Relaxed structures: Fm-3m Pt(111) on P6/mmm LaGa2(0001)

7 cells of Pt(111) on 3 of LaGa2(0001), with [12-3] along [1-100]; the film is strained by +0.8% and +0.8% in the plane and −0.9% along its normal. The learned potential PET-MAD placed the film on the substrate, for up to three pairs of terminations. DFT then relaxed up to 6 Å on each side of the interface, with the rest of the substrate held and the rest of the film rigid, and the same atoms of each slab alone.

The interface (Ga18La9Pt42), relaxed in r2SCAN+rVV10:
69
Lattice="0 7.4186 0 -6.4247 -3.7093 0 0 0 38.4" pbc="T T F"
Ga -6.423 -1.245 6.983
Ga -6.422 1.227 6.983
Ga -2.139 1.227 6.983
Ga -4.281 2.464 6.983
Ga -4.281 4.937 6.983
Ga -2.139 6.173 6.983
La -4.277 -0.001 8.88
La -6.418 3.708 8.88
La -2.135 3.708 8.88
Ga -4.283 -2.473 11.048
Ga -2.142 -1.236 11.048
Ga -2.142 1.236 11.048
Ga -4.283 2.473 11.048
Ga 0 2.473 11.048
Ga 0 4.946 11.048
La -4.28 0.001 13.27
La -6.422 3.707 13.27
La -2.136 3.708 13.271
Ga -6.416 1.238 15.446
Ga -6.411 -1.241 15.461
Ga -2.136 1.237 15.457
Ga -4.276 2.482 15.482
Ga -4.269 4.943 15.481
Ga -2.135 6.177 15.469
La -4.284 0.022 17.794
La -0.05 -0.006 17.825
La -2.052 3.686 17.807
Pt -6.303 -0.585 20.066
Pt -1.756 1.046 20.088
Pt -0.82 5.74 20.129
Pt -3.525 -1.114 20.228
Pt -4.509 1.609 20.159
Pt -5.344 4.235 20.281
Pt -2.661 3.666 20.404
Pt -5.068 -1.604 22.533
Pt -0.51 -0.047 22.488
Pt -3.242 0.508 22.493
Pt -6.007 1.005 22.468
Pt -1.379 2.576 22.529
Pt -4.198 3.125 22.601
Pt -2.311 5.267 22.579
Pt -2.02 -0.56 24.768
Pt -4.771 -0.033 24.768
Pt -0.175 1.536 24.767
Pt -2.933 2.071 24.784
Pt -5.716 2.594 24.778
Pt -1.091 4.183 24.779
Pt -3.855 4.729 24.805
Pt -3.546 -1.11 26.997
Pt -6.299 -0.58 26.997
Pt -1.71 1.01 26.997
Pt -4.464 1.54 26.997
Pt -2.628 3.659 26.997
Pt -5.382 4.189 26.997
Pt -0.793 5.779 26.997
Pt -5.074 -1.638 29.225
Pt -0.485 -0.048 29.225
Pt -3.238 0.482 29.225
Pt -5.992 1.012 29.225
Pt -1.402 2.601 29.225
Pt -4.156 3.131 29.225
Pt -2.32 5.251 29.225
Pt -2.012 -0.574 31.492
Pt -4.765 -0.044 31.492
Pt -0.176 1.546 31.492
Pt -2.93 2.076 31.492
Pt -5.683 2.606 31.492
Pt -1.094 4.195 31.492
Pt -3.847 4.725 31.492

The strained slab of Fm-3m Pt(111) alone (Pt42), relaxed in r2SCAN+rVV10:
42
Lattice="0 7.4186 0 -6.4247 -3.7093 0 0 0 25.6" pbc="T T F"
Pt -3.526 -1.103 7.193
Pt -6.28 -0.573 7.193
Pt -1.691 1.017 7.193
Pt -4.444 1.547 7.193
Pt -2.609 3.667 7.193
Pt -5.362 4.197 7.193
Pt -0.773 5.786 7.193
Pt -5.058 -1.635 9.46
Pt -0.469 -0.045 9.46
Pt -3.222 0.485 9.46
Pt -5.975 1.015 9.46
Pt -1.386 2.604 9.46
Pt -4.14 3.134 9.46
Pt -2.304 5.254 9.46
Pt -2 -0.576 11.687
Pt -4.754 -0.046 11.687
Pt -0.165 1.544 11.687
Pt -2.918 2.074 11.687
Pt -5.671 2.604 11.687
Pt -1.082 4.194 11.687
Pt -3.836 4.723 11.687
Pt -3.528 -1.105 13.913
Pt -6.282 -0.575 13.913
Pt -1.693 1.015 13.913
Pt -4.446 1.545 13.913
Pt -2.61 3.665 13.913
Pt -5.364 4.194 13.913
Pt -0.775 5.784 13.913
Pt -5.056 -1.633 16.14
Pt -0.467 -0.043 16.14
Pt -3.22 0.487 16.14
Pt -5.974 1.017 16.14
Pt -1.385 2.606 16.14
Pt -4.138 3.136 16.14
Pt -2.302 5.256 16.14
Pt -1.994 -0.569 18.407
Pt -4.747 -0.039 18.407
Pt -0.158 1.551 18.407
Pt -2.912 2.081 18.407
Pt -5.665 2.611 18.407
Pt -1.076 4.2 18.407
Pt -3.83 4.73 18.407

The interface (Ga18La9Pt42), relaxed in r2SCAN+rVV10:
69
Lattice="0 7.4186 0 -6.4247 -3.7093 0 0 0 38.4" pbc="T T F"
La -6.424 -3.709 7.125
La -4.282 0.001 7.125
La -2.141 3.71 7.125
Ga -6.422 1.233 9.032
Ga -2.139 1.233 9.032
Ga -4.281 4.942 9.032
Ga -6.421 -1.241 9.059
Ga -4.28 2.468 9.059
Ga -2.138 6.178 9.059
La -4.275 0 11.372
La -6.417 3.709 11.372
La -2.134 3.709 11.372
Ga -4.283 -2.473 13.519
Ga -2.142 -1.236 13.519
Ga -2.142 1.236 13.519
Ga -4.283 2.473 13.519
Ga 0 2.473 13.519
Ga 0 4.946 13.519
La -4.332 -0.006 15.801
La -6.388 3.682 15.801
La -2.129 3.761 15.8
Ga -2.139 1.235 17.518
Ga -2.218 -1.159 17.841
Ga -4.289 -2.459 17.876
Ga -0.037 2.382 17.865
Ga -4.165 2.51 17.863
Ga -6.423 1.258 18.072
Pt -5.85 -2.952 19.896
Pt -3.954 -0.814 19.877
Pt -3.059 3.892 19.892
Pt -2.145 1.281 19.999
Pt -4.903 1.784 20.076
Pt -0.332 3.406 20.071
Pt -1.213 6.062 20.066
Pt -5.502 -1.369 22.273
Pt -0.904 0.244 22.298
Pt -3.671 0.716 22.297
Pt -1.875 2.879 22.302
Pt -4.603 3.408 22.275
Pt -0.012 4.989 22.35
Pt -2.768 5.51 22.27
Pt -4.292 -2.426 24.522
Pt -2.45 -0.309 24.54
Pt -0.622 1.818 24.54
Pt -3.379 2.337 24.54
Pt -6.123 2.883 24.549
Pt -5.204 0.215 24.55
Pt -1.548 4.46 24.552
Pt -5.819 -2.957 26.764
Pt -3.984 -0.837 26.764
Pt -2.148 1.283 26.764
Pt -4.902 1.813 26.764
Pt -0.312 3.402 26.764
Pt -3.066 3.932 26.764
Pt -1.23 6.052 26.764
Pt -5.511 -1.365 28.992
Pt -0.922 0.224 28.992
Pt -3.676 0.754 28.992
Pt -1.84 2.874 28.992
Pt -4.593 3.404 28.992
Pt -0.004 4.994 28.992
Pt -2.758 5.523 28.992
Pt -4.285 -2.421 31.259
Pt -2.449 -0.301 31.259
Pt -5.203 0.229 31.259
Pt -0.614 1.819 31.259
Pt -3.367 2.348 31.259
Pt -6.121 2.878 31.259
Pt -1.532 4.468 31.259
